Relaxed structures: P63mc MoN(11-20) on Fm-3m VH2(111)

1 cell of MoN(11-20) on 8 of VH2(111), with [0001] along [10-1]; the film is strained by +4.9% and +3.1% in the plane and −2.9% along its normal. The learned potential PET-MAD placed the film on the substrate, for up to three pairs of terminations. DFT then relaxed up to 6 Å on each side of the interface, with the rest of the substrate held and the rest of the film rigid, and the same atoms of each slab alone.

The interface (64 H, 40 Mo, 40 N and 32 V atoms), relaxed in r2SCAN+rVV10:
176
Lattice="5.9139 0 0 0 10.2432 0 0 0 35.84" pbc="T T F"
H 0 1.697 6.703
H 2.957 1.697 6.703
H 1.479 4.258 6.703
H 4.436 4.258 6.703
H 0 6.819 6.703
H 2.957 6.819 6.703
H 1.479 9.38 6.703
H 4.436 9.38 6.703
V 1.48 2.552 7.471
V 4.436 2.552 7.471
V 0.001 5.113 7.471
V 2.958 5.113 7.471
V 1.48 7.674 7.471
V 4.436 7.674 7.471
V 0.001 10.235 7.471
V 2.958 10.235 7.471
H 1.477 0.845 7.997
H 4.434 0.845 7.997
H 2.956 3.406 7.997
H 5.912 3.406 7.997
H 1.477 5.967 7.997
H 4.434 5.967 7.997
H 2.956 8.527 7.997
H 5.912 8.527 7.997
H 1.477 2.558 9.211
H 4.434 2.558 9.211
H 2.955 5.119 9.211
H 5.912 5.119 9.211
H 1.477 7.68 9.211
H 4.434 7.68 9.211
H 2.955 10.241 9.211
H 5.912 10.241 9.211
V 1.476 0.853 9.819
V 4.433 0.853 9.819
V 2.954 3.413 9.819
V 5.911 3.413 9.819
V 1.476 5.974 9.819
V 4.433 5.974 9.819
V 2.954 8.535 9.819
V 5.911 8.535 9.819
H 2.954 1.705 10.411
H 5.911 1.705 10.411
H 1.476 4.265 10.411
H 4.433 4.265 10.411
H 2.954 6.826 10.411
H 5.911 6.826 10.411
H 1.476 9.387 10.411
H 4.433 9.387 10.411
H 1.46 0.882 11.613
H 4.402 0.861 11.628
H 2.938 3.414 11.628
H 5.89 3.448 11.618
H 1.46 6.003 11.613
H 4.401 5.981 11.629
H 2.938 8.534 11.629
H 5.889 8.567 11.618
V 5.875 1.738 12.191
V 1.473 4.302 12.199
V 4.392 4.276 12.239
V 5.874 6.856 12.193
V 1.473 9.423 12.199
V 4.392 9.398 12.242
V 2.929 1.717 12.256
V 2.928 6.838 12.258
H 5.888 0.022 12.717
H 1.452 2.586 12.748
H 5.887 5.141 12.725
H 1.451 7.707 12.748
H 4.418 2.585 12.889
H 2.922 5.119 12.896
H 4.417 7.705 12.889
H 2.92 10.242 12.896
H 5.878 1.764 13.975
H 1.423 4.282 14.028
H 5.875 6.89 13.979
H 1.42 9.402 14.027
H 3.078 1.633 14.102
H 4.297 4.256 14.13
H 3.079 6.756 14.104
H 4.285 9.374 14.131
V 5.769 0.021 14.461
V 1.585 2.529 14.5
V 5.782 5.15 14.477
V 1.583 7.649 14.499
V 2.768 5.093 14.937
V 2.763 10.222 14.945
V 4.578 2.585 14.955
V 4.567 7.713 14.954
H 1.25 0.908 15.139
H 1.263 6.037 15.15
H 0.186 3.507 15.158
H 0.18 8.628 15.155
H 2.915 3.284 15.413
H 2.906 8.403 15.418
H 4.434 0.707 15.507
H 4.432 5.825 15.514
Mo 0.595 1.207 16.897
N 4.964 2.953 16.87
N 2.17 4.861 16.872
Mo 0.574 6.309 16.892
N 4.956 8.07 16.868
N 2.181 9.99 16.876
Mo 3.465 1.478 17.004
Mo 3.453 6.588 17.009
N 4.884 0.482 18.189
N 1.925 2.279 18.188
Mo 3.5 3.855 18.232
Mo 0.531 4.001 18.159
N 4.887 5.609 18.193
N 1.913 7.398 18.187
Mo 3.509 8.964 18.228
Mo 0.541 9.128 18.168
Mo 0.551 1.267 19.591
N 5.058 3.028 19.574
N 2.071 4.833 19.577
Mo 0.554 6.406 19.621
Mo 3.51 6.594 19.643
N 5.055 8.152 19.568
N 2.067 9.948 19.57
Mo 3.503 1.461 19.663
Mo 3.485 3.818 20.926
Mo 0.524 4.086 20.933
Mo 3.466 8.943 20.932
Mo 0.507 9.199 20.934
N 4.892 0.489 20.981
N 1.91 2.265 20.97
N 4.864 5.602 20.982
N 1.933 7.385 20.977
Mo 3.486 1.521 22.321
Mo 0.529 6.357 22.326
Mo 0.529 1.235 22.395
N 5.053 3.046 22.366
N 2.095 4.829 22.365
Mo 3.487 6.643 22.395
N 5.053 8.168 22.354
N 2.097 9.951 22.355
Mo 3.484 3.795 23.749
N 4.877 0.482 23.75
N 1.943 2.254 23.752
Mo 0.526 4.083 23.755
N 4.904 5.621 23.751
N 1.917 7.395 23.752
Mo 3.526 8.915 23.751
Mo 0.568 9.207 23.752
Mo 0.515 1.249 25.149
Mo 3.474 6.63 25.147
Mo 3.475 1.501 25.208
N 5.043 3.052 25.164
N 2.085 4.822 25.163
Mo 0.517 6.376 25.21
N 5.053 8.173 25.16
N 2.095 9.945 25.16
N 4.877 0.481 26.522
N 1.912 2.261 26.534
Mo 3.494 3.792 26.514
Mo 0.536 4.083 26.515
N 4.87 5.611 26.531
N 1.922 7.391 26.526
Mo 3.511 8.906 26.511
Mo 0.553 9.213 26.512
Mo 3.495 1.417 27.958
N 5.032 3.028 27.976
N 2.074 4.847 27.978
Mo 0.537 6.463 27.961
N 5.045 8.148 27.963
N 2.088 9.971 27.965
Mo 0.554 1.357 28.07
Mo 3.508 6.524 28.065
Mo 3.371 3.766 29.087
Mo 0.412 4.111 29.089
Mo 3.39 8.888 29.081
Mo 0.431 9.231 29.081
N 4.921 0.356 29.245
N 1.94 2.388 29.242
N 4.896 5.485 29.242
N 1.963 7.519 29.246

The strained slab of P63mc MoN(11-20) alone (40 Mo and 40 N atoms), relaxed in r2SCAN+rVV10:
80
Lattice="5.9139 0 0 0 10.2432 0 0 0 25.6" pbc="T T F"
N 4.914 2.998 6.639
N 1.96 5.072 6.638
N 4.907 8.121 6.646
N 1.948 10.192 6.646
Mo 0.491 1.245 6.791
Mo 3.456 1.72 6.776
Mo 0.5 6.35 6.777
Mo 3.45 6.825 6.792
Mo 0.384 9.158 7.842
Mo 3.341 9.156 7.847
N 4.691 0.568 7.862
N 1.758 2.382 7.878
Mo 0.401 4.045 7.869
Mo 3.357 4.024 7.86
N 4.715 5.688 7.878
N 1.735 7.502 7.862
Mo 0.421 1.335 9.319
Mo 3.366 1.608 9.333
N 4.914 3.16 9.324
N 1.96 4.91 9.323
Mo 0.41 6.463 9.334
Mo 3.378 6.733 9.32
N 4.91 8.288 9.318
N 1.95 10.024 9.319
N 4.752 0.612 10.698
N 1.769 2.334 10.693
Mo 3.357 3.895 10.687
Mo 0.4 4.174 10.681
N 4.726 5.736 10.693
N 1.796 7.457 10.699
Mo 3.337 9.018 10.686
Mo 0.38 9.294 10.69
Mo 0.391 1.331 12.135
Mo 3.348 1.616 12.06
N 4.915 3.142 12.106
N 1.956 4.924 12.105
Mo 0.39 6.452 12.066
Mo 3.349 6.739 12.134
N 4.914 8.263 12.094
N 1.958 10.047 12.094
N 4.738 0.577 13.49
N 1.804 2.35 13.492
Mo 3.345 3.891 13.489
Mo 0.387 4.178 13.495
N 4.765 5.716 13.491
N 1.779 7.49 13.491
Mo 3.388 9.011 13.491
Mo 0.429 9.302 13.491
Mo 0.377 1.344 14.889
Mo 3.336 1.597 14.948
N 4.904 3.148 14.904
N 1.947 4.918 14.903
Mo 0.379 6.472 14.95
Mo 3.335 6.725 14.886
N 4.915 8.268 14.9
N 1.956 10.04 14.9
N 4.738 0.577 16.262
N 1.774 2.356 16.273
Mo 3.355 3.887 16.254
Mo 0.397 4.179 16.255
N 4.731 5.707 16.271
N 1.784 7.487 16.265
Mo 3.373 9.002 16.25
Mo 0.414 9.308 16.252
Mo 3.357 1.512 17.698
N 4.893 3.124 17.716
N 1.935 4.942 17.718
Mo 0.399 6.559 17.701
N 4.907 8.244 17.703
N 1.95 10.067 17.705
Mo 0.415 1.452 17.809
Mo 3.369 6.62 17.805
Mo 3.233 3.862 18.827
Mo 0.274 4.207 18.829
Mo 3.252 8.983 18.82
Mo 0.293 9.326 18.821
N 4.782 0.452 18.985
N 1.801 2.484 18.982
N 4.757 5.581 18.982
N 1.824 7.614 18.986

The interface (64 H, 40 Mo, 40 N and 32 V atoms), relaxed in r2SCAN+rVV10:
176
Lattice="5.9139 0 0 0 10.2432 0 0 0 35.84" pbc="T T F"
H 0 1.697 6.709
H 2.957 1.697 6.709
H 1.479 4.258 6.709
H 4.436 4.258 6.709
H 0 6.819 6.709
H 2.957 6.819 6.709
H 1.479 9.38 6.709
H 4.436 9.38 6.709
V 1.48 2.552 7.478
V 4.436 2.552 7.478
V 0.001 5.113 7.478
V 2.958 5.113 7.478
V 1.48 7.674 7.478
V 4.436 7.674 7.478
V 0.001 10.235 7.478
V 2.958 10.235 7.478
H 1.477 0.845 8.004
H 4.434 0.845 8.004
H 2.956 3.406 8.004
H 5.912 3.406 8.004
H 1.477 5.967 8.004
H 4.434 5.967 8.004
H 2.956 8.527 8.004
H 5.912 8.527 8.004
H 1.477 2.558 9.218
H 4.434 2.558 9.218
H 2.955 5.119 9.218
H 5.912 5.119 9.218
H 1.477 7.68 9.218
H 4.434 7.68 9.218
H 2.955 10.241 9.218
H 5.912 10.241 9.218
V 1.476 0.853 9.826
V 4.433 0.853 9.826
V 2.954 3.413 9.826
V 5.911 3.413 9.826
V 1.476 5.974 9.826
V 4.433 5.974 9.826
V 2.954 8.535 9.826
V 5.911 8.535 9.826
H 2.954 1.705 10.417
H 5.911 1.705 10.417
H 1.476 4.265 10.417
H 4.433 4.265 10.417
H 2.954 6.826 10.417
H 5.911 6.826 10.417
H 1.476 9.387 10.417
H 4.433 9.387 10.417
H 1.493 0.853 11.635
H 4.455 0.887 11.625
H 0.03 3.422 11.635
H 2.972 3.443 11.619
H 1.494 5.974 11.635
H 4.456 6.008 11.625
H 0.03 8.544 11.635
H 2.971 8.565 11.62
V 0.04 1.717 12.246
V 2.958 1.742 12.206
V 4.471 4.298 12.199
V 0.041 6.838 12.247
V 2.959 6.862 12.205
V 4.47 9.42 12.199
V 1.503 4.277 12.263
V 1.503 9.4 12.263
H 4.458 2.583 12.728
H 4.459 7.704 12.727
H 2.98 0.026 12.755
H 2.98 5.147 12.756
H 0.014 0.025 12.896
H 1.511 2.56 12.903
H 0.015 5.146 12.896
H 1.512 7.681 12.902
H 3.012 1.724 14.035
H 4.472 4.329 13.983
H 3.011 6.842 14.034
H 4.471 9.449 13.983
H 0.142 1.696 14.137
H 1.355 4.198 14.109
H 0.143 6.817 14.138
H 1.357 9.318 14.109
V 4.573 2.588 14.476
V 2.852 5.09 14.509
V 4.57 7.706 14.475
V 2.851 10.213 14.506
V 1.666 2.542 14.946
V 1.669 7.659 14.946
V 5.777 0.028 14.958
V 5.777 5.151 14.962
H 4.252 0.948 15.166
H 3.178 3.473 15.153
H 4.249 6.068 15.166
H 3.178 8.598 15.151
H 1.525 0.728 15.417
H 1.525 5.844 15.426
H 5.911 3.268 15.522
H 0.001 8.393 15.517
N 5.395 0.393 16.873
N 2.259 2.312 16.882
Mo 3.854 3.768 16.901
N 5.389 5.519 16.876
N 2.267 7.432 16.878
Mo 3.864 8.888 16.896
Mo 0.981 4.041 17.013
Mo 0.987 9.161 17.011
Mo 0.937 1.286 18.229
Mo 3.902 1.446 18.175
N 5.47 3.051 18.197
N 2.523 4.849 18.191
Mo 0.939 6.423 18.241
Mo 3.908 6.579 18.158
N 5.469 8.177 18.195
N 2.524 9.964 18.195
N 5.301 0.474 19.577
N 2.365 2.277 19.578
Mo 3.885 3.846 19.612
N 5.293 5.598 19.576
N 2.377 7.398 19.579
Mo 3.892 8.962 19.612
Mo 0.929 4.032 19.662
Mo 0.94 9.158 19.658
Mo 0.968 1.266 20.946
Mo 3.926 1.527 20.919
Mo 0.965 6.385 20.919
N 5.472 3.055 20.985
N 2.517 4.829 20.977
Mo 3.926 6.649 20.953
N 5.483 8.17 20.988
N 2.525 9.956 20.977
N 5.289 0.488 22.363
N 2.355 2.261 22.365
Mo 3.896 3.802 22.361
Mo 0.938 4.089 22.367
N 5.316 5.628 22.364
N 2.329 7.402 22.364
Mo 3.938 8.922 22.363
Mo 0.979 9.213 22.364
Mo 0.94 1.242 23.722
Mo 3.898 6.649 23.717
Mo 3.899 1.528 23.791
N 5.465 3.053 23.75
N 2.508 4.836 23.751
Mo 0.941 6.364 23.791
N 5.465 8.175 23.762
N 2.506 9.957 23.761
N 5.315 0.497 25.167
N 2.338 2.271 25.165
Mo 3.927 3.819 25.18
Mo 0.969 4.072 25.181
N 5.295 5.617 25.165
N 2.357 7.391 25.166
Mo 3.929 8.939 25.185
Mo 0.971 9.194 25.19
Mo 0.94 1.233 26.526
Mo 3.895 1.536 26.505
N 5.483 3.052 26.529
N 2.522 4.832 26.53
Mo 0.938 6.355 26.508
Mo 3.898 6.658 26.523
N 5.478 8.173 26.532
N 2.519 9.954 26.533
N 5.322 0.472 27.976
N 2.366 2.295 27.975
Mo 3.911 3.912 28.008
Mo 0.955 3.982 28.005
N 5.327 5.593 27.973
N 2.36 7.415 27.976
Mo 3.914 9.033 28.007
Mo 0.959 9.103 27.999
Mo 1.073 1.209 29.088
Mo 4.031 1.563 29.092
Mo 1.07 6.329 29.093
Mo 4.03 6.681 29.085
N 5.448 2.931 29.242
N 2.493 4.962 29.243
N 5.45 8.048 29.242
N 2.496 10.085 29.243

The strained slab of P63mc MoN(11-20) alone (40 Mo and 40 N atoms), relaxed in r2SCAN+rVV10:
80
Lattice="5.9139 0 0 0 10.2432 0 0 0 25.6" pbc="T T F"
N 5.467 0.453 6.646
N 2.467 2.527 6.645
N 5.425 5.571 6.645
N 2.51 7.646 6.647
Mo 3.936 3.807 6.797
Mo 0.98 4.29 6.798
Mo 3.963 8.943 6.775
Mo 1.006 9.4 6.775
Mo 1.095 1.471 7.802
Mo 4.052 6.627 7.799
Mo 4.046 1.483 7.914
N 5.654 3.14 7.866
N 2.699 4.958 7.865
Mo 1.09 6.615 7.914
N 5.66 8.261 7.874
N 2.703 10.08 7.875
N 5.47 0.62 9.325
N 2.461 2.361 9.321
Mo 4.019 3.936 9.332
Mo 1.061 4.163 9.332
N 5.418 5.738 9.32
N 2.514 7.477 9.325
Mo 4.026 9.027 9.322
Mo 1.069 9.313 9.323
Mo 4.054 1.628 10.642
Mo 1.098 6.47 10.642
Mo 1.098 1.343 10.733
N 5.614 3.189 10.695
N 2.656 4.909 10.696
Mo 4.056 6.754 10.733
N 5.624 8.309 10.699
N 2.668 10.032 10.698
N 5.429 0.593 12.103
N 2.495 2.365 12.105
Mo 4.036 3.906 12.102
Mo 1.078 4.193 12.108
N 5.456 5.732 12.104
N 2.469 7.506 12.104
Mo 4.079 9.026 12.104
Mo 1.12 9.317 12.104
Mo 1.081 1.346 13.463
Mo 4.039 1.632 13.531
N 5.605 3.157 13.491
N 2.649 4.94 13.491
Mo 1.081 6.468 13.532
Mo 4.038 6.753 13.457
N 5.605 8.279 13.503
N 2.647 10.061 13.502
N 5.455 0.601 14.907
N 2.478 2.375 14.905
Mo 4.067 3.923 14.921
Mo 1.109 4.176 14.922
N 5.436 5.721 14.905
N 2.497 7.495 14.907
Mo 4.069 9.043 14.926
Mo 1.111 9.298 14.931
Mo 4.035 1.64 16.245
Mo 1.079 6.459 16.249
Mo 1.081 1.337 16.266
N 5.623 3.156 16.269
N 2.663 4.936 16.271
Mo 4.038 6.762 16.264
N 5.618 8.277 16.272
N 2.66 10.058 16.273
N 5.463 0.576 17.716
N 2.507 2.399 17.715
Mo 4.051 4.016 17.749
Mo 1.096 4.086 17.746
N 5.467 5.697 17.714
N 2.501 7.519 17.716
Mo 4.055 9.137 17.747
Mo 1.099 9.207 17.739
Mo 1.213 1.313 18.828
Mo 4.172 1.667 18.833
Mo 1.211 6.433 18.834
Mo 4.171 6.785 18.826
N 5.588 3.035 18.983
N 2.634 5.066 18.984
N 5.59 8.152 18.983
N 2.636 10.189 18.983

The interface (64 H, 40 Mo, 40 N and 32 V atoms), relaxed in r2SCAN+rVV10:
176
Lattice="5.9139 0 0 0 10.2432 0 0 0 38.4" pbc="T T F"
H 0 1.697 7.572
H 2.957 1.697 7.572
H 1.479 4.258 7.572
H 4.436 4.258 7.572
H 0 6.819 7.572
H 2.957 6.819 7.572
H 1.479 9.38 7.572
H 4.436 9.38 7.572
V 1.48 2.552 8.341
V 4.436 2.552 8.341
V 0.001 5.113 8.341
V 2.958 5.113 8.341
V 1.48 7.674 8.341
V 4.436 7.674 8.341
V 0.001 10.235 8.341
V 2.958 10.235 8.341
H 1.477 0.845 8.867
H 4.434 0.845 8.867
H 2.956 3.406 8.867
H 5.912 3.406 8.867
H 1.477 5.967 8.867
H 4.434 5.967 8.867
H 2.956 8.527 8.867
H 5.912 8.527 8.867
H 1.477 2.558 10.081
H 4.434 2.558 10.081
H 2.955 5.119 10.081
H 5.912 5.119 10.081
H 1.477 7.68 10.081
H 4.434 7.68 10.081
H 2.955 10.241 10.081
H 5.912 10.241 10.081
V 1.476 0.853 10.689
V 4.433 0.853 10.689
V 2.954 3.413 10.689
V 5.911 3.413 10.689
V 1.476 5.974 10.689
V 4.433 5.974 10.689
V 2.954 8.535 10.689
V 5.911 8.535 10.689
H 2.954 1.705 11.28
H 5.911 1.705 11.28
H 1.476 4.265 11.28
H 4.433 4.265 11.28
H 2.954 6.826 11.28
H 5.911 6.826 11.28
H 1.476 9.387 11.28
H 4.433 9.387 11.28
H 1.467 0.866 12.485
H 4.429 0.865 12.483
H 2.956 3.412 12.474
H 5.909 3.428 12.481
H 1.491 5.985 12.495
H 4.439 5.985 12.493
H 2.962 8.526 12.518
H 5.903 8.545 12.516
V 2.954 1.733 13.059
V 5.897 1.738 13.055
V 1.497 4.258 13.064
V 4.411 4.267 13.056
V 0.004 6.829 13.103
V 2.978 6.796 13.104
V 1.469 9.402 13.106
V 4.433 9.421 13.118
H 5.909 5.082 13.538
H 2.941 0.023 13.653
H 5.903 0.043 13.705
H 1.482 2.579 13.671
H 4.411 2.585 13.707
H 2.948 5.058 13.731
H 1.484 7.67 13.771
H 4.452 7.661 13.856
H 5.905 2.045 14.791
H 0.048 6.199 14.815
H 2.967 1.779 14.916
H 4.51 4.329 14.938
H 2.96 6.555 14.904
H 1.385 9.542 14.907
H 1.263 4.423 14.965
H 4.428 9.623 14.955
V 2.865 0.099 15.496
V 5.85 0.461 15.485
V 4.416 2.632 15.537
V 1.499 2.716 15.45
V 1.39 7.063 15.52
V 2.887 4.902 15.642
V 4.572 6.857 15.631
H 2.946 8.175 16.082
H 5.894 9.179 16.236
H 1.405 1.134 16.257
H 0.019 3.183 16.442
H 2.958 3.295 16.433
V 0.066 4.935 16.641
H 4.971 1.438 16.788
H 4.146 5.509 16.789
N 0.087 7.122 17.053
H 1.883 4.94 17.168
Mo 1.503 8.821 17.328
Mo 4.422 8.781 17.295
N 2.997 0.068 17.384
N 5.816 4.64 18.544
Mo 1.457 6.183 18.543
Mo 4.281 1.209 18.643
Mo 4.471 6.371 18.568
N 2.925 7.897 18.613
N 5.887 9.646 18.594
Mo 1.512 0.911 18.668
N 2.854 2.622 18.707
N 0.071 2.023 19.811
N 3.051 5.339 19.83
Mo 4.387 3.518 19.87
Mo 1.442 3.769 19.893
N 0.08 7.1 19.93
N 3.039 0.181 19.978
Mo 4.469 8.665 19.961
Mo 1.504 8.84 19.972
Mo 1.422 0.999 21.297
Mo 4.413 1.232 21.278
N 2.917 2.781 21.302
N 5.823 4.547 21.274
Mo 1.487 6.071 21.27
Mo 4.438 6.342 21.311
N 2.871 7.874 21.338
N 5.834 9.671 21.332
Mo 1.489 3.775 22.612
N 3.048 0.207 22.682
N 0.092 1.991 22.683
Mo 4.438 3.518 22.723
N 3.049 5.329 22.694
N 0.09 7.112 22.693
Mo 4.447 8.636 22.712
Mo 1.482 8.925 22.723
Mo 1.522 0.955 24.079
Mo 4.477 1.246 24.08
N 2.872 2.764 24.078
N 5.852 4.537 24.08
Mo 1.479 6.078 24.077
Mo 4.435 6.365 24.083
N 2.899 7.904 24.08
N 5.827 9.677 24.08
Mo 4.438 3.518 25.438
Mo 1.482 8.925 25.433
N 3.049 0.207 25.478
N 0.09 1.99 25.477
Mo 1.482 3.804 25.507
N 3.048 5.329 25.466
N 0.092 7.112 25.467
Mo 4.438 8.64 25.507
Mo 1.501 0.994 26.847
N 5.855 4.542 26.842
Mo 4.449 6.322 26.836
Mo 4.487 1.262 26.887
N 2.923 2.786 26.857
Mo 1.521 6.069 26.872
N 2.882 7.892 26.871
N 5.857 9.667 26.875
N 3.036 0.177 28.199
N 0.084 7.13 28.195
Mo 4.404 8.696 28.216
Mo 1.452 8.864 28.236
Mo 1.439 3.808 28.283
N 0.062 1.997 28.372
Mo 4.389 3.486 28.408
N 3.005 5.306 28.375
Mo 1.618 0.968 29.511
Mo 4.303 1.067 29.527
N 2.9 2.645 29.535
N 5.814 4.661 29.515
Mo 1.323 6.223 29.524
Mo 4.557 6.346 29.491
N 2.913 7.768 29.757
N 5.881 9.772 29.757
Mo 4.553 8.607 30.779
Mo 1.599 8.939 30.776
N 3.028 0.059 30.891
N 0.059 7.234 30.882

The strained slab of P63mc MoN(11-20) alone (40 Mo and 40 N atoms), relaxed in r2SCAN+rVV10:
80
Lattice="5.9139 0 0 0 10.2432 0 0 0 26.88" pbc="T T F"
N 5.9 7.363 6.725
N 2.956 10.197 6.716
N 5.853 0.173 6.93
N 2.881 7.143 6.949
Mo 1.443 8.796 6.929
Mo 4.399 8.759 6.931
Mo 4.325 1.072 7.943
Mo 1.506 0.976 7.957
N 2.92 2.627 7.955
N 5.809 4.71 8
Mo 1.341 6.245 7.961
Mo 4.444 6.346 7.984
Mo 4.309 3.466 9.132
N 0.042 2.017 9.168
N 2.981 5.307 9.174
N 2.978 0.217 9.325
Mo 1.348 3.842 9.267
N 0.017 7.128 9.336
Mo 1.42 8.788 9.351
Mo 4.373 8.798 9.365
Mo 1.399 1.024 10.647
Mo 4.409 1.267 10.611
N 2.908 2.817 10.639
Mo 1.448 6.105 10.62
N 2.849 7.882 10.626
N 5.829 9.709 10.616
N 5.809 4.556 10.664
Mo 4.362 6.325 10.656
N 3.015 0.227 12.041
N 0.059 2.01 12.041
Mo 1.461 3.789 11.988
Mo 4.405 3.538 12.082
N 3.016 5.348 12.052
N 0.057 7.131 12.051
Mo 4.412 8.638 12.075
Mo 1.45 8.945 12.081
Mo 1.489 0.974 13.438
Mo 4.444 1.266 13.438
N 2.839 2.784 13.437
N 5.819 4.556 13.439
Mo 1.446 6.097 13.435
Mo 4.402 6.385 13.441
N 2.866 7.923 13.438
N 5.794 9.697 13.438
N 3.016 0.227 14.836
N 0.057 2.009 14.835
Mo 4.405 3.538 14.796
N 3.015 5.348 14.824
N 0.059 7.132 14.825
Mo 1.449 8.944 14.791
Mo 1.45 3.823 14.865
Mo 4.405 8.659 14.865
Mo 1.468 1.014 16.206
Mo 4.454 1.281 16.245
N 2.89 2.806 16.215
N 5.822 4.562 16.201
Mo 1.488 6.089 16.231
Mo 4.417 6.341 16.194
N 2.849 7.912 16.23
N 5.824 9.686 16.234
N 3.003 0.197 17.557
Mo 1.406 3.828 17.641
N 0.051 7.149 17.554
Mo 4.371 8.715 17.574
Mo 1.419 8.884 17.594
N 0.029 2.017 17.731
N 2.972 5.325 17.734
Mo 4.357 3.505 17.766
Mo 4.524 6.366 18.849
Mo 1.585 0.988 18.869
Mo 4.27 1.087 18.886
N 2.867 2.664 18.894
N 5.781 4.68 18.874
Mo 1.29 6.242 18.882
N 2.88 7.788 19.115
N 5.848 9.792 19.116
Mo 4.52 8.626 20.137
Mo 1.566 8.958 20.135
N 2.995 0.078 20.25
N 0.026 7.253 20.24
